Relaxed surfaces of Ca2Ni9Ga (Cmmm)

Miller indices refer to the conventional cell with roughly a = 5.0 Å, b = 8.6 Å, c = 7.8 Å. A slab's termination, or an adsorbate's site, needn't be the most stable one. Unless it was free, the lattice is the bulk crystal's, which may come from another functional.

A (010) slab (6 Ca, 3 Ga and 27 Ni atoms, net moment 11.8 μB), relaxed in r2SCAN with the first 12 atoms held:
36
Lattice="4.8975 0 0 0 7.8411 0 0 0 26.3471" pbc="T T F"
Ni 0 0 11.77
Ca 2.449 1.864 11.77
Ga 0 3.921 11.77
Ca 2.449 5.977 11.77
Ni 0 1.945 13.224
Ni 0 5.896 13.224
Ni 1.224 0 13.9
Ni 3.673 0 13.9
Ni 1.224 3.921 13.9
Ni 3.673 3.921 13.9
Ni 2.449 1.945 14.577
Ni 2.449 5.896 14.577
Ca 0 1.872 7.489
Ca 0 5.969 7.489
Ni 2.449 0 7.647
Ga 2.449 3.921 7.575
Ni 2.449 1.934 8.951
Ni 2.449 5.907 8.951
Ni 1.192 3.921 9.593
Ni 3.705 3.921 9.593
Ni 1.201 0 9.654
Ni 3.696 0 9.654
Ni 0 1.963 10.294
Ni 0 5.878 10.294
Ca 0 1.878 16.017
Ga 2.449 3.921 16.047
Ca 0 5.963 16.017
Ni 2.449 0 16.083
Ni 2.449 1.93 17.831
Ni 2.449 5.911 17.831
Ni 1.166 0 18.097
Ni 3.732 0 18.097
Ni 1.2 3.921 18.076
Ni 3.697 3.921 18.076
Ni 0 1.974 18.7
Ni 0 5.867 18.7

A (110) slab (6 Ca, 3 Ga and 27 Ni atoms, net moment 11.4 μB), relaxed in r2SCAN with the first 12 atoms held:
36
Lattice="4.9138 0 0 0 7.8411 0 0 0 26.3595" pbc="T T F"
Ni 4.898 0 11.756
Ca 2.441 1.864 11.756
Ni 4.898 3.921 11.756
Ca 2.441 5.977 11.756
Ni 0.007 1.945 13.155
Ni 0.007 5.896 13.155
Ni 1.204 0 13.879
Ni 3.661 0 13.879
Ni 1.204 3.921 13.879
Ga 3.661 3.921 13.879
Ni 2.401 1.945 14.603
Ni 2.401 5.896 14.603
Ca 0.007 1.907 7.459
Ca 0.007 5.935 7.459
Ni 2.456 0 7.625
Ni 2.457 3.921 7.612
Ni 2.488 1.964 8.915
Ni 2.488 5.877 8.915
Ni 1.206 0 9.619
Ni 3.692 0 9.607
Ni 3.702 3.921 9.616
Ga 1.208 3.921 9.651
Ni 4.876 1.945 10.333
Ni 4.876 5.896 10.333
Ni 2.431 0 16.021
Ca 4.885 1.879 15.967
Ni 2.436 3.921 16.049
Ca 4.885 5.962 15.967
Ni 2.431 1.952 17.667
Ni 2.431 5.89 17.667
Ni 1.151 0 18.034
Ni 3.738 3.921 18.026
Ni 3.652 0 18.051
Ga 1.25 3.921 18.288
Ni 4.844 1.934 18.617
Ni 4.844 5.907 18.617

A (021) slab (6 Ca, 3 Ga and 27 Ni atoms, net moment 11.7 μB), relaxed in r2SCAN with the first 12 atoms held:
36
Lattice="4.8975 0 0 -2.4487 8.9237 0 0 0 25.6026" pbc="T T F"
Ca 0 5.252 11.253
Ni 0 0.369 11.795
Ni 1.224 2.428 12.143
Ni 3.673 2.428 12.143
Ni 2.449 6.89 12.143
Ni 2.449 4.487 12.492
Ca 0 8.528 13.034
Ni 0 3.841 13.681
Ga 0 1.411 14.015
Ni -1.224 5.873 14.015
Ni 1.224 5.873 14.015
Ni 2.449 7.905 14.349
Ca 2.449 7.233 7.5
Ni 2.449 2.326 8.262
Ni -1.212 4.431 8.453
Ni 1.212 4.431 8.453
Ni 0 8.874 8.482
Ni 0 6.458 8.769
Ca 0 1.705 9.251
Ni 2.449 5.906 9.865
Ga 2.449 3.492 10.316
Ni -1.227 7.903 10.265
Ni 1.227 7.903 10.265
Ni 2.449 1.059 10.522
Ca 2.449 3.214 14.995
Ni 0 7.222 15.577
Ni 1.219 0.397 15.871
Ni 3.678 0.397 15.871
Ni 0 4.795 15.871
Ni 0 2.33 16.534
Ca 2.449 6.507 16.818
Ni 2.449 1.881 17.337
Ni 1.238 3.946 17.702
Ni 3.659 3.946 17.702
Ga 0 8.404 17.722
Ni 0 6 17.881

A (111) slab (6 Ca, 3 Ga and 27 Ni atoms, net moment 11.7 μB), relaxed in r2SCAN with the first 14 atoms held:
36
Lattice="4.9138 0 0 -2.4406 8.9169 0 0 0 25.6373" pbc="T T F"
Ca 2.473 7.277 10.66
Ni 2.433 2.376 11.244
Ni 2.457 0 11.548
Ga -1.22 4.458 11.548
Ni 1.237 4.458 11.548
Ni 0.04 6.541 11.851
Ca 0 1.639 12.435
Ni 2.433 5.851 13.125
Ni 2.457 3.448 13.414
Ni -1.22 7.906 13.414
Ni 1.237 7.906 13.414
Ni 2.48 1.044 13.704
Ca 0 5.256 14.394
Ni -0.04 0.354 14.978
Ni 0.014 4.33 7.735
Ga 1.253 6.434 7.747
Ni 0.004 1.951 7.935
Ni -1.254 6.383 7.913
Ni 2.483 8.476 8.257
Ca 2.471 3.585 8.587
Ni 0.02 8.006 9.136
Ni 1.231 1.018 9.715
Ni 3.685 1.028 9.719
Ni 0.008 5.556 9.709
Ni 0.04 3.122 9.925
Ga 1.227 2.436 15.27
Ni 3.661 2.423 15.312
Ni 2.465 6.892 15.275
Ni 2.485 4.493 15.625
Ca 0.002 8.528 16.235
Ni -0.039 3.88 16.814
Ni -0.019 1.446 17.078
Ni -1.22 5.922 17.091
Ni 1.23 5.902 17.074
Ni 2.458 8.002 17.313
Ca 2.45 3.19 18.09

A (132) slab (10 Ca, 5 Ga and 45 Ni atoms, net moment 19.3 μB), relaxed in r2SCAN with the first 14 atoms held:
60
Lattice="8.4922 0 0 0.0189 9.2535 0 0 0 25.4294" pbc="T T F"
Ni 4.246 0 11.674
Ni 0.009 4.627 11.674
Ni 5.645 1.633 12.731
Ca 8.492 1.58 12.664
Ni 2.847 1.663 12.682
Ni 2.128 3.974 12.715
Ga 6.374 3.974 12.715
Ni 1.408 6.285 12.747
Ni 7.103 6.316 12.698
Ni 2.137 8.601 12.715
Ni 6.383 8.601 12.715
Ca 4.256 6.369 12.766
Ni 4.246 3.322 13.756
Ni 8.502 7.949 13.756
Ni 0.046 7.173 7.805
Ca 0.071 4.213 8.317
Ca 4.251 9.044 8.424
Ga 6.388 6.501 8.505
Ni 6.402 1.915 8.637
Ni 3.045 4.194 8.566
Ni 2.114 6.516 8.619
Ni 1.407 8.878 8.645
Ni 2.122 1.987 8.69
Ni 5.628 4.149 8.707
Ni 7.158 8.841 8.664
Ni 0.011 1.335 9.541
Ni 4.28 5.96 9.543
Ni 7.116 3.036 10.532
Ni 2.917 7.661 10.546
Ni 2.127 0.65 10.64
Ni 6.359 0.677 10.646
Ga 2.157 5.266 10.627
Ni 6.381 5.305 10.641
Ni 5.652 7.666 10.559
Ca 4.244 2.871 10.655
Ni 1.363 2.965 10.665
Ca 0.037 7.641 10.718
Ca 4.225 0.284 14.681
Ni 7.079 0.297 14.825
Ni 6.338 2.647 14.793
Ga 2.137 2.666 14.791
Ni 2.891 4.969 14.835
Ca 8.49 5.086 14.797
Ni 2.139 7.298 14.796
Ni 6.374 7.284 14.79
Ni 1.364 0.291 14.851
Ni 5.592 4.916 14.919
Ni 8.48 1.968 15.862
Ni 4.248 6.621 15.914
Ni 2.09 1.373 16.786
Ni 1.303 3.706 16.814
Ni 7.095 3.732 16.765
Ni 2.055 6.043 16.782
Ni 6.432 6.081 16.805
Ni 2.903 8.365 16.773
Ni 5.562 8.395 16.753
Ga 6.351 1.412 16.872
Ca 8.497 8.233 17.015
Ca 4.2 3.829 17.16
Ni 8.478 5.4 17.683

A (100) slab (10 Ca, 5 Ga and 45 Ni atoms, net moment 18.7 μB), relaxed in r2SCAN:
60
Lattice="7.8411 0 0 0 8.5204 0 0 0 27.2637" pbc="T T F"
Ni 3.921 2.193 7.643
Ni 0 2.289 7.633
Ca 1.909 0 8.623
Ca 5.932 0 8.623
Ga 3.921 4.385 8.61
Ni 1.981 2.957 8.713
Ni 5.86 2.957 8.713
Ni 0 4.255 8.873
Ni 1.926 5.587 8.987
Ni 5.915 5.587 8.987
Ni 0 2.088 9.923
Ni 3.921 2.089 9.921
Ni 0 6.402 9.983
Ni 3.921 6.366 9.967
Ni 0 0 11.128
Ni 1.953 1.402 11.142
Ni 5.888 1.402 11.142
Ni 1.945 7.093 11.108
Ni 5.896 7.093 11.108
Ga 3.921 8.499 11.158
Ca 1.869 4.22 11.263
Ca 5.972 4.22 11.263
Ni 0 2.1 12.394
Ni 3.921 2.111 12.394
Ni 0 6.4 12.409
Ni 3.921 6.376 12.399
Ni 1.945 2.747 13.632
Ni 5.896 2.747 13.632
Ni 0 4.243 13.632
Ga 3.921 4.237 13.632
Ni 1.947 5.726 13.632
Ni 5.894 5.726 13.632
Ca 1.862 8.499 13.632
Ca 5.979 8.499 13.632
Ni 0 2.1 14.87
Ni 3.921 2.111 14.87
Ni 0 6.4 14.855
Ni 3.921 6.376 14.865
Ca 1.869 4.22 16
Ca 5.972 4.22 16
Ni 0 0 16.136
Ni 1.953 1.402 16.122
Ni 5.888 1.402 16.122
Ga 3.921 8.499 16.106
Ni 1.945 7.093 16.156
Ni 5.896 7.093 16.156
Ni 0 2.088 17.341
Ni 3.921 2.089 17.343
Ni 0 6.402 17.281
Ni 3.921 6.366 17.296
Ni 1.926 5.587 18.277
Ni 5.915 5.587 18.277
Ni 0 4.255 18.39
Ca 1.909 0 18.641
Ca 5.932 0 18.641
Ni 1.981 2.957 18.55
Ni 5.86 2.957 18.55
Ga 3.921 4.385 18.654
Ni 3.921 2.193 19.62
Ni 0 2.289 19.631

A (130) slab (10 Ca, 5 Ga and 45 Ni atoms, net moment 19.3 μB), relaxed in r2SCAN with the first 16 atoms held:
60
Lattice="7.8411 0 0 0 8.4922 0 0 0 27.3045" pbc="T T F"
Ni 0 2.137 12.424
Ga 3.921 2.137 12.424
Ni 0 6.383 12.424
Ni 3.921 6.383 12.424
Ni 1.945 5.664 13.623
Ni 5.896 5.664 13.623
Ca 1.864 0.019 13.652
Ca 5.977 0.019 13.652
Ni 1.945 2.866 13.681
Ni 5.896 2.866 13.681
Ni 0 4.265 13.652
Ni 3.921 4.265 13.652
Ni 0 2.147 14.881
Ni 3.921 2.147 14.881
Ni 0 6.393 14.881
Ga 3.921 6.393 14.881
Ga 3.921 2.232 7.565
Ni 0 2.337 7.639
Ni 3.921 6.233 7.655
Ca 1.885 8.482 8.632
Ca 5.957 8.482 8.632
Ni 1.948 2.92 8.737
Ni 5.893 2.92 8.737
Ni 3.921 4.243 8.824
Ni 1.955 5.55 8.801
Ni 5.886 5.55 8.801
Ni 0 4.312 8.888
Ni 0 2.112 9.954
Ni 3.921 2.088 9.959
Ni 0 6.373 9.99
Ga 3.921 6.418 9.994
Ni 1.948 1.381 11.123
Ni 5.893 1.381 11.123
Ni 0 0.011 11.155
Ni 3.921 0.022 11.197
Ca 1.869 4.247 11.241
Ca 5.972 4.247 11.241
Ni 1.943 7.128 11.185
Ni 5.898 7.128 11.185
Ca 1.875 4.254 16.035
Ca 5.966 4.254 16.035
Ni 1.952 1.396 16.127
Ni 5.889 1.396 16.127
Ni 0 0.027 16.15
Ni 3.921 0.032 16.184
Ni 1.949 7.148 16.194
Ni 5.892 7.148 16.194
Ni 0 2.136 17.338
Ni 0 6.392 17.312
Ni 3.921 6.411 17.35
Ga 3.921 2.149 17.378
Ni 0 4.315 18.414
Ni 3.921 4.304 18.371
Ni 1.955 5.575 18.365
Ni 5.886 5.575 18.365
Ni 1.952 3.017 18.545
Ni 5.889 3.017 18.545
Ca 1.854 0.016 18.629
Ca 5.987 0.016 18.629
Ni 0 2.307 19.627

A (010) slab (12 Ca, 6 Ga and 54 Ni atoms, net moment 23.9 μB), relaxed in r2SCAN:
72
Lattice="4.8975 0 0 0 15.6822 0 0 0 27.8007" pbc="T T F"
Ca 0 9.632 7.521
Ga 2.449 11.828 7.573
Ca 0 13.991 7.605
Ni 2.449 7.755 7.72
Ni 2.449 9.801 8.885
Ni 2.449 13.72 9.044
Ni 2.449 1.93 9.104
Ni 2.449 5.891 9.086
Ni 1.185 11.745 9.592
Ni 3.713 11.745 9.592
Ni 1.259 3.92 9.716
Ni 3.638 3.92 9.716
Ni 1.218 7.871 9.673
Ni 3.679 7.871 9.673
Ni 1.26 15.652 9.705
Ni 3.637 15.652 9.705
Ni 0 1.93 9.95
Ni 0 5.887 9.983
Ni 0 13.717 10.326
Ni 0 9.794 10.354
Ni 0 0.066 11.736
Ga 0 3.92 11.745
Ca 2.449 9.702 11.748
Ca 2.449 1.901 11.794
Ca 2.449 5.959 11.786
Ni 0 7.773 11.752
Ga 0 11.766 11.792
Ca 2.449 13.816 11.79
Ni 0 9.763 13.176
Ni 0 13.757 13.194
Ni 0 1.96 13.281
Ni 0 5.883 13.272
Ni 1.224 0.002 13.892
Ni 3.674 0.002 13.892
Ni 1.222 3.92 13.901
Ni 3.676 3.92 13.901
Ni 1.225 7.843 13.909
Ni 3.673 7.843 13.909
Ni 1.227 11.761 13.9
Ni 3.671 11.761 13.9
Ni 2.449 9.801 14.519
Ni 2.449 13.724 14.529
Ni 2.449 1.922 14.625
Ni 2.449 5.916 14.607
Ga 2.449 3.925 16.009
Ca 0 5.974 16.01
Ca 0 9.742 16.006
Ca 0 13.8 16.015
Ni 2.449 15.614 16.049
Ca 0 1.861 16.053
Ni 2.449 7.907 16.064
Ga 2.449 11.761 16.056
Ni 2.449 1.953 17.447
Ni 2.449 5.876 17.475
Ni 2.449 13.728 17.817
Ni 2.449 9.771 17.851
Ni 1.23 0.03 18.127
Ni 3.667 0.03 18.127
Ni 1.188 7.811 18.095
Ni 3.709 7.811 18.095
Ni 1.189 11.761 18.084
Ni 3.708 11.761 18.084
Ni 1.264 3.904 18.209
Ni 3.634 3.904 18.209
Ni 0 9.771 18.696
Ni 0 13.732 18.714
Ni 0 5.879 18.756
Ni 0 1.96 18.915
Ni 0 15.596 20.08
Ga 0 3.987 20.228
Ca 2.449 6.15 20.195
Ca 2.449 1.791 20.279

A (110) slab (12 Ca, 6 Ga and 54 Ni atoms, net moment 23.4 μB), relaxed in r2SCAN:
72
Lattice="4.9138 0 0 0 15.6822 0 0 0 27.7581" pbc="T T F"
Ca 2.483 1.858 7.507
Ni 0.019 3.98 7.636
Ca 2.479 6.072 7.584
Ni 0.008 15.66 7.695
Ni 0.059 1.988 8.9
Ni 0.045 5.876 9
Ni 0.04 13.779 9.05
Ni 0.025 9.736 9.099
Ga 3.656 11.769 9.469
Ni 1.249 0.046 9.644
Ni 1.265 3.917 9.618
Ni 3.681 0.042 9.654
Ga 3.673 3.903 9.661
Ni 1.216 7.788 9.688
Ni 3.728 7.791 9.696
Ni 1.144 11.756 9.699
Ni 2.451 9.769 10.002
Ni 2.438 13.73 10.063
Ni 2.43 1.953 10.4
Ni 2.448 5.879 10.372
Ni 2.46 7.893 11.733
Ni 2.445 11.747 11.684
Ni 2.458 15.623 11.737
Ca 4.911 1.849 11.774
Ni 2.444 3.925 11.777
Ca 0.002 5.972 11.804
Ca 0.004 9.729 11.772
Ca 4.907 13.795 11.754
Ni 2.475 1.922 13.124
Ni 2.475 5.913 13.146
Ni 2.487 9.798 13.175
Ni 2.476 13.712 13.152
Ni 3.694 11.758 13.848
Ga 1.222 3.914 13.9
Ni 3.661 3.917 13.91
Ni 1.222 7.838 13.879
Ni 3.68 7.835 13.875
Ga 1.219 11.755 13.858
Ni 1.218 15.679 13.88
Ni 3.674 15.676 13.883
Ni 4.867 1.957 14.583
Ni 4.879 5.871 14.606
Ni 4.88 9.763 14.634
Ni 4.88 13.754 14.613
Ni 4.895 0.052 16.025
Ca 2.437 1.888 15.986
Ca 2.447 5.954 16.004
Ni 4.896 7.782 16.021
Ca 2.443 9.69 15.984
Ni 4.911 11.767 15.981
Ca 2.439 13.814 15.954
Ni 4.91 3.906 16.074
Ni 0.011 9.794 17.359
Ni 4.907 13.72 17.386
Ni 0.003 5.889 17.695
Ni 4.904 1.928 17.757
Ni 1.297 3.915 18.059
Ni 1.191 7.888 18.114
Ni 3.674 7.883 18.104
Ga 3.681 11.744 18.097
Ni 1.175 11.758 18.14
Ni 1.225 15.629 18.071
Ni 3.626 15.632 18.062
Ga 3.699 3.928 18.29
Ni 2.415 1.895 18.659
Ni 2.401 5.938 18.709
Ni 2.396 13.717 18.758
Ni 2.381 9.829 18.858
Ni 2.432 7.819 20.064
Ni 2.422 11.821 20.122
Ca 4.876 13.914 20.174
Ca 4.872 9.699 20.251
